Relaxed surfaces of CaZn7O8 (P3m1)

Miller indices refer to the conventional cell with roughly a = 6.7 Å, c = 5.4 Å. A slab's termination, or an adsorbate's site, needn't be the most stable one. Unless it was free, the lattice is the bulk crystal's, which may come from another functional.

A (10-10) slab (2 Ca, 16 O and 14 Zn atoms), relaxed in r2SCAN with the first 16 atoms held:
32
Lattice="5.2495 0 0 0 6.6026 0 0 0 24.5652" pbc="T T F"
O 4.569 1.515 10.291
Zn 2.616 1.602 10.341
Zn 2.616 5 10.341
O 4.569 5.088 10.291
O 1.961 0 11.337
Zn 5.217 0 11.321
O 2.246 3.301 11.322
Ca 5.234 3.301 11.322
Zn 2.597 0 13.228
O 4.603 0 13.228
Zn 2.616 3.301 13.284
O 4.569 3.301 13.385
O 1.961 1.638 14.173
Zn 5.217 1.652 14.182
O 1.961 4.965 14.173
Zn 5.217 4.951 14.182
O 4.574 0 7.485
O 4.576 3.301 7.697
Zn 2.762 0 7.849
Zn 2.74 3.301 7.923
Zn 5.181 1.6 8.357
Zn 5.181 5.003 8.357
O 1.928 1.635 8.454
O 1.928 4.967 8.454
Zn 2.583 1.632 16.11
O 4.577 1.671 16.057
O 4.577 4.932 16.057
Zn 2.583 4.97 16.11
Zn 0.162 3.301 16.507
O 1.972 3.301 16.914
O 2.138 0 17.055
Ca 5.209 0 17.291

A (11-20) slab (4 Ca, 32 O and 28 Zn atoms), relaxed in r2SCAN:
64
Lattice="5.2495 0 0 0 11.4361 0 0 0 28.2515" pbc="T T F"
O 4.562 10.616 7.49
O 1.906 8.65 7.689
Zn 0.07 8.946 7.902
Zn 2.77 10.292 7.879
Ca 5.145 5.484 8.906
Zn 5.213 0.161 9.035
Zn 2.555 7.504 9.131
O 4.56 7.61 9.065
O 1.945 0.049 9.22
O 2.084 5.641 9.183
O 4.591 1.959 9.377
Zn 2.755 1.722 9.676
O 4.565 10.333 10.525
Zn 5.196 8.475 10.744
Zn 2.589 4.809 10.849
O 1.94 8.522 10.812
Zn 2.62 10.355 10.8
Zn 5.221 2.944 10.944
O 4.578 4.781 10.888
O 1.956 2.893 10.958
Ca 5.213 11.421 12.348
O 2.254 0.008 12.427
Zn 2.592 7.603 12.435
O 4.591 7.632 12.43
O 1.965 5.727 12.518
Zn 5.221 5.729 12.469
Zn 2.626 1.971 12.611
O 4.578 2.067 12.566
O 4.598 4.733 14.037
O 1.964 8.602 14.037
Zn 2.634 4.76 14.106
Zn 5.222 8.606 14.052
Zn 2.634 10.478 14.145
O 1.964 2.884 14.214
Zn 5.222 2.888 14.2
O 4.598 10.451 14.214
Zn 2.626 7.689 15.641
O 1.965 0.009 15.733
O 4.578 7.786 15.686
Zn 5.221 0.011 15.782
Zn 2.592 1.885 15.817
O 4.591 1.914 15.821
O 2.254 5.727 15.824
Ca 5.213 5.703 15.904
O 1.956 8.611 17.294
Zn 5.221 8.662 17.308
O 1.94 2.804 17.439
Zn 2.589 10.527 17.402
O 4.578 10.499 17.364
Zn 5.196 2.757 17.507
Zn 2.62 4.637 17.451
O 4.565 4.615 17.727
Zn 2.755 7.44 18.576
O 4.591 7.677 18.875
O 1.945 5.767 19.032
Zn 2.555 1.786 19.12
O 2.084 11.359 19.068
O 4.56 1.892 19.187
Zn 5.213 5.88 19.216
Ca 5.145 11.202 19.346
Zn 0.07 3.228 20.349
Zn 2.77 4.574 20.373
O 1.906 2.932 20.563
O 4.562 4.898 20.762

A (21-30) slab (5 Ca, 40 O and 35 Zn atoms), relaxed in r2SCAN with the first 32 atoms held:
80
Lattice="5.2495 0 0 0 17.4689 0 0 0 27.2286" pbc="T T F"
Zn 2.616 3.174 11.769
O 4.569 3.274 11.75
Zn 2.616 11.836 11.832
O 4.569 11.803 11.928
O 2.246 1.248 12.14
Ca 5.234 1.248 12.14
O 1.961 9.972 12.129
Zn 5.217 9.983 12.141
O 4.569 6.136 12.742
Zn 2.616 6.202 12.818
Zn 2.597 14.973 12.86
O 4.603 14.973 12.86
O 1.961 4.362 13.235
Zn 5.217 4.368 13.219
O 1.961 13.117 13.218
Zn 5.217 13.1 13.221
Zn 2.616 9.413 13.931
O 4.569 9.513 13.911
Zn 2.616 0.606 13.994
O 4.569 0.572 14.089
O 2.246 7.487 14.301
Ca 5.234 7.487 14.301
O 1.961 16.211 14.29
Zn 5.217 16.222 14.302
O 4.569 12.375 14.903
Zn 2.597 3.743 15.022
O 4.603 3.743 15.022
Zn 2.616 12.441 14.98
O 1.961 1.887 15.379
Zn 5.217 1.87 15.382
O 1.961 10.601 15.396
Zn 5.217 10.607 15.381
O 4.561 16.873 7.476
Zn 2.764 16.63 7.877
O 1.917 14.975 7.997
Zn 0.088 15.313 8.159
O 4.58 2.46 8.738
Zn 5.211 0.654 8.813
O 1.945 0.594 8.965
Zn 2.748 2.316 8.974
O 4.589 5.655 9.606
O 4.569 14.291 9.601
Zn 2.565 14.181 9.664
Ca 5.156 12.182 9.835
Zn 5.195 3.85 9.903
Zn 2.778 5.498 9.946
O 1.94 3.772 9.981
O 2.101 12.354 10.036
O 4.589 17.282 10.559
O 4.613 8.741 10.78
Zn 2.641 17.332 10.75
Zn 5.201 6.886 10.94
O 1.95 6.87 11.046
Zn 2.776 8.616 11.071
O 1.956 15.534 11.082
Zn 5.214 15.489 11.059
Zn 2.651 6.776 16.118
Zn 2.567 15.499 16.107
O 4.57 15.562 16.068
O 4.603 6.827 16.338
O 1.962 4.974 16.433
O 2.113 13.643 16.428
Zn 5.218 4.953 16.467
Ca 5.169 13.524 16.666
Zn 2.791 9.733 16.874
Zn 0.136 16.968 17.023
O 4.583 1.216 17.144
O 4.617 10.036 17.131
Zn 2.583 1.2 17.197
O 1.956 16.847 17.386
O 1.976 8.123 17.509
Zn 5.245 8.277 17.632
Zn 2.587 4.277 18.255
O 4.586 4.431 18.28
O 2.13 2.455 18.611
Ca 5.201 2.41 18.858
Zn 2.805 7.202 19.042
Zn 0.121 5.905 19.237
O 4.593 7.605 19.343
O 1.943 5.623 19.53
